Relaxed structures from a DFT study of interstitial O in amorphous In-Ga-Zn oxide (In:Ga:Zn = 4:1:1)

They can include metastable forms and reference structures, such as a clean host or a free molecule. Learned potentials proposed many of the starting structures, and made any amorphous part.

A periodic cell (Ga12In48O103Zn12, charge -2), relaxed in HSE06:
175
Lattice="13.0452 0 0 0 13.0452 0 0 0 13.0452" pbc="T T T"
O 3.25 8.409 0.133
Ga 2.616 12.642 0.314
O 9.605 2.425 0.388
O 7.171 3.62 0.449
O 9.909 5.415 0.383
O 5.401 6.085 0.412
O 7.657 8.138 0.525
O 0.791 9.622 0.548
In 12.664 11.522 0.477
O 0.33 6.815 0.611
O 12.383 4.226 0.66
O 6.056 10.104 0.805
O 8.512 11.3 0.783
In 6.543 12.276 0.784
O 2.596 1.366 0.907
O 10.868 8.131 1.048
Zn 10.676 0.959 1.217
In 4.088 10.125 1.33
O 2.314 4.331 1.392
O 12.653 1.595 1.452
In 4.4 4.505 1.465
In 8.775 4.14 1.65
In 11.532 6.13 1.577
O 4.533 12.246 1.669
Zn 6.496 6.933 1.849
In 1.663 7.986 1.834
O 1.55 12.056 1.831
In 7.931 9.714 2.02
O 7.25 0.797 2.145
Ga 12.345 3.265 2.297
O 11.976 11.033 2.386
In 1.397 0.984 2.683
O 4.777 2.849 2.674
O 7.958 5.813 2.7
O 10.572 3.588 2.75
O 2.482 6.472 2.919
In 11.382 9.037 2.909
O 2.941 9.419 2.859
O 10.23 0.515 3.004
O 12.891 5.192 3.048
Zn 1.088 10.581 3.006
Ga 6.398 2.133 3.075
Ga 1.666 4.745 3.094
O 5.256 5.687 3.13
O 6.881 8.334 3.202
O 0.326 8.706 3.337
O 7.063 11.258 3.343
O 10.821 6.883 3.444
O 0.742 2.874 3.474
O 7.709 3.4 3.475
O 9.381 9.261 3.519
In 8.39 12.847 3.63
In 4.585 12.701 3.667
In 8.825 7.179 4.057
In 11.461 12.193 4.081
O 2.887 0.708 4.226
Ga 6.699 5.011 4.161
O 0.149 0.197 4.291
In 9.617 2.956 4.485
In 3.788 6.406 4.514
O 4.443 10.882 4.549
O 5.716 1.142 4.557
O 2.714 4.49 4.61
In 6.128 9.706 4.564
Zn 4.077 2.919 4.688
In 11.974 5.732 4.833
Ga 3.17 9.545 4.955
O 11.664 10.152 4.991
O 1.582 10.709 4.979
O 9.607 12 5.133
O 8.402 1.344 5.217
Zn 13.032 2.241 5.217
O 4.695 8.186 5.188
O 5.69 3.973 5.33
O 7.352 6.33 5.317
O 10.245 4.733 5.426
O 11.136 2.091 5.638
O 2.185 8.032 5.637
In 9.658 9.925 5.567
In 1.701 12.691 5.646
In 0.31 9.042 5.654
O 0.044 4.314 6.126
O 12.272 7.34 6.059
O 9.439 7.864 6.089
O 7.401 9.625 6.169
In 6.725 1.013 6.448
O 6.135 12.061 6.592
O 0.881 1.31 6.693
O 3.474 2.879 6.69
In 9.822 0.781 6.765
In 2.045 4.443 6.75
O 3.797 5.748 6.784
O 3.574 9.905 6.937
In 7.472 7.551 6.984
In 11.114 3.798 7.137
In 3.802 7.787 7.261
Ga 7.657 11.182 7.317
O 11.571 12.851 7.263
In 5.27 4.21 7.361
Zn 4.513 11.597 7.434
O 2.833 12.581 7.431
In 10.853 7.399 7.55
O 9.469 10.588 7.52
Zn 2.693 1.497 7.749
O 9.408 2.704 7.726
O 6.49 2.508 7.774
O 8.213 12.996 7.827
O 0.182 10.011 7.851
Ga 12.764 0.982 8.173
O 10.254 5.485 8.22
O 6.98 5.306 8.344
O 5.708 7.812 8.267
O 12.174 2.7 8.548
In 2.247 10.186 8.489
In 11.297 11.218 8.542
O 12.564 6.914 8.846
O 1.878 4.63 8.943
O 8.253 7.816 8.923
O 2.581 8.068 8.938
In 8.543 4.018 9.042
O 10.815 9.05 8.973
O 7.301 10.52 9.039
O 1.419 1.452 9.254
O 4.442 3.161 9.265
Zn 12.717 8.829 9.402
Zn 5.649 9.476 9.368
O 4.316 10.876 9.357
Ga 5.943 2.157 9.511
Ga 8.976 9.495 9.498
Ga 6.711 6.704 9.649
O 5.973 0.363 9.698
O 12.347 12.834 9.713
In 1.369 6.547 9.791
In 7.876 12.48 9.949
In 0.436 3.25 10.049
In 11.185 5.827 10.083
O 9.712 11.312 10.074
O 1.612 10.884 10.292
O 5.152 5.811 10.511
In 1.39 12.892 10.497
O 7.157 3.109 10.577
O 9.967 4.209 10.602
In 3.439 4.209 10.674
O 12.932 5.102 10.972
O 0.692 8.288 10.971
In 4.807 12.149 10.961
Zn 11.062 0.618 11.101
O 8.997 0.725 11.122
O 5.734 8.545 11.124
O 7.734 6.152 11.154
O 10.838 7.309 11.405
O 8.634 9.3 11.424
O 3.327 0.417 11.503
O 12.206 2.184 11.512
O 2.597 5.999 11.5
O 6.655 11.382 11.628
O 1.766 3.234 11.707
In 6.403 4.739 11.942
In 2.02 9.636 11.902
In 4.373 7.155 11.963
O 11.693 10.288 12.087
Ga 6.898 9.504 12.215
In 9.797 11.051 12.195
In 10.899 3.638 12.322
In 7.815 1.929 12.352
O 4.547 3.655 12.442
In 9.082 7.21 12.417
In 12.268 8.362 12.532
O 0.884 12.838 12.473
O 6.003 0.875 12.629
O 3.403 11.09 12.61
Zn 0.728 1.839 12.842
Zn 4.212 1.781 12.797
In 1.138 5.025 12.802
O 10.994 12.717 12.86
